Relaxed structures from a DFT study of Ru substituting for Al at the Σ9 (221)[1-10] symmetric tilt grain boundary in CsCl-type RuAl

They can include metastable forms and reference structures, such as a clean host or a free molecule. Learned potentials proposed many of the starting structures, and made any amorphous part.

A bicrystal and its third vector (Al71Ru73), relaxed in r2SCAN:
144
Lattice="6.328 6.328 0 -6.328 6.328 0 0.0002 0 24.4503" pbc="T T T"
Al 0 2.82 0
Ru -2.109 4.212 0
Ru 2.109 4.212 0
Al -4.217 5.723 0
Al 0 5.721 0
Al 4.217 5.723 0
Al -2.109 9.147 0
Al 2.109 9.147 0
Ru 0 10.543 0
Ru -4.218 7.876 1.266
Ru 0 7.875 1.263
Ru 4.218 7.876 1.266
Al -2.109 6.269 1.669
Al 2.109 6.269 1.669
Al 0 12.596 1.667
Ru -4.217 4.909 2.189
Ru 0.001 4.906 2.187
Ru 4.217 4.909 2.189
Al 0.001 9.953 2.639
Al -2.108 3.624 2.651
Al 2.11 3.624 2.651
Ru 0.001 2.115 2.934
Ru -2.112 8.445 2.935
Ru 2.113 8.445 2.935
Al -4.219 7.011 3.687
Al 0 7.011 3.672
Al 4.22 7.012 3.686
Ru -2.109 5.638 4.166
Ru 2.109 5.638 4.166
Ru 0 11.964 4.16
Al 0 4.186 4.639
Al -2.11 10.525 4.645
Al 2.11 10.525 4.645
Ru -2.11 2.819 5.095
Ru 2.11 2.819 5.095
Ru 0 9.149 5.073
Al 0 1.441 5.555
Al -2.108 7.775 5.561
Al 2.108 7.775 5.561
Ru -4.212 6.329 6.114
Ru 0 6.324 6.088
Ru 4.212 6.329 6.113
Al -2.106 4.888 6.669
Al 2.106 4.888 6.669
Al 0 11.205 6.653
Ru 0 3.507 7.117
Ru -2.117 9.844 7.124
Ru 2.117 9.844 7.123
Al 0 8.465 7.515
Al -2.109 2.129 7.577
Al 2.109 2.129 7.577
Ru 0 0.671 8.047
Ru -2.094 7.03 8.073
Ru 2.094 7.03 8.073
Al -4.213 5.643 8.544
Al 4.212 5.644 8.544
Al 0 5.653 8.504
Ru -2.057 4.219 9.294
Ru 2.056 4.219 9.294
Ru 0 10.507 9.275
Al 0 2.658 9.53
Al -2.15 9.054 9.554
Al 2.149 9.053 9.554
Ru -4.221 7.747 10.047
Ru 4.221 7.747 10.047
Ru 0 7.802 10.014
Al 0 0.038 10.54
Al -2.134 6.383 10.553
Al 2.135 6.383 10.553
Ru 0 4.749 10.963
Ru -4.217 4.768 10.966
Ru 4.22 4.769 10.967
Ru 0 2.123 12.225
Al -2.131 3.48 12.226
Al 2.131 3.481 12.222
Ru 0 6.83 12.227
Al -4.247 6.92 12.225
Al 4.245 6.921 12.225
Ru -2.056 8.415 12.226
Ru 2.055 8.416 12.226
Al -0.001 9.901 12.223
Ru 0 4.748 13.486
Ru -4.218 4.769 13.484
Ru 4.219 4.769 13.484
Al 0 0.04 13.909
Al -2.134 6.383 13.899
Al 2.135 6.383 13.898
Ru -4.221 7.748 14.404
Ru 4.221 7.748 14.404
Ru 0 7.805 14.437
Al 0 2.659 14.922
Al -2.15 9.054 14.897
Al 2.15 9.054 14.898
Ru -2.057 4.22 15.156
Ru 2.056 4.22 15.155
Ru 0 10.507 15.173
Al -4.213 5.643 15.906
Al 4.212 5.643 15.906
Al 0 5.654 15.945
Ru 0 0.671 16.404
Ru -2.094 7.031 16.378
Ru 2.095 7.031 16.378
Al -2.109 2.13 16.874
Al 2.109 2.13 16.874
Al 0 8.466 16.936
Ru 0 3.508 17.334
Ru -2.117 9.845 17.327
Ru 2.117 9.845 17.328
Al -2.106 4.888 17.781
Al 2.106 4.888 17.781
Al 0 11.205 17.797
Ru -4.212 6.329 18.337
Ru 4.212 6.329 18.337
Ru 0 6.323 18.362
Al 0 1.442 18.895
Al -2.108 7.775 18.89
Al 2.108 7.776 18.89
Ru -2.109 2.819 19.356
Ru 2.11 2.819 19.355
Ru 0 9.149 19.377
Al 0 4.185 19.812
Al -2.11 10.524 19.805
Al 2.111 10.524 19.805
Ru -2.109 5.637 20.284
Ru 2.109 5.637 20.284
Ru 0 11.964 20.289
Al -4.218 7.012 20.764
Al 0.001 7.012 20.778
Al 4.219 7.012 20.764
Ru 0.001 2.114 21.516
Ru -2.111 8.445 21.517
Ru 2.113 8.445 21.517
Al -2.107 3.624 21.799
Al 2.109 3.624 21.799
Al 0.001 9.954 21.811
Ru -4.216 4.909 22.262
Ru 0.001 4.906 22.264
Ru 4.218 4.909 22.261
Al -2.108 6.269 22.781
Al 2.109 6.269 22.781
Al 0 12.596 22.783
Ru -4.218 7.876 23.184
Ru 0 7.875 23.187
Ru 4.219 7.876 23.184

A bicrystal and its third vector (Al23Ru25), relaxed in r2SCAN:
48
Lattice="4.2186 0 0 2.1093 6.328 0 -0.0001 0.0002 24.5247" pbc="T T T"
Al 4.219 2.832 0.002
Ru 2.109 4.221 0
Al 4.218 5.731 0
Ru 2.109 1.555 1.267
Al 2.109 6.274 1.672
Ru 4.218 4.914 2.186
Al 2.109 3.632 2.647
Ru 4.218 2.123 2.932
Al 2.109 0.689 3.685
Ru 2.109 5.642 4.163
Al 4.218 4.199 4.641
Ru 2.109 2.826 5.086
Al 4.218 1.441 5.569
Ru 2.109 0 6.106
Al 2.109 4.894 6.668
Ru 4.218 3.518 7.118
Al 2.109 2.13 7.532
Ru 4.218 0.689 8.099
Al 4.218 5.642 8.529
Ru 2.109 4.197 9.309
Al 4.219 2.713 9.512
Ru 2.109 1.464 10.049
Al 4.219 0.048 10.567
Ru 4.219 4.748 11.005
Ru 2.11 0.504 12.262
Ru 4.218 2.085 12.262
Al 2.109 3.516 12.267
Ru 4.219 4.749 13.52
Al 4.219 0.048 13.958
Ru 2.109 1.464 14.475
Al 4.219 2.713 15.012
Ru 2.109 4.198 15.217
Al 4.219 5.642 15.996
Ru 4.219 0.689 16.425
Al 2.109 2.131 16.993
Ru 4.219 3.518 17.407
Al 2.109 4.895 17.858
Ru 2.109 0.001 18.419
Al 4.219 1.441 18.956
Ru 2.109 2.826 19.438
Al 4.219 4.199 19.883
Ru 2.109 5.643 20.362
Al 2.109 0.689 20.84
Ru 4.218 2.123 21.593
Al 2.109 3.632 21.877
Ru 4.218 4.914 22.339
Al 2.109 6.275 22.853
Ru 2.109 1.555 23.258
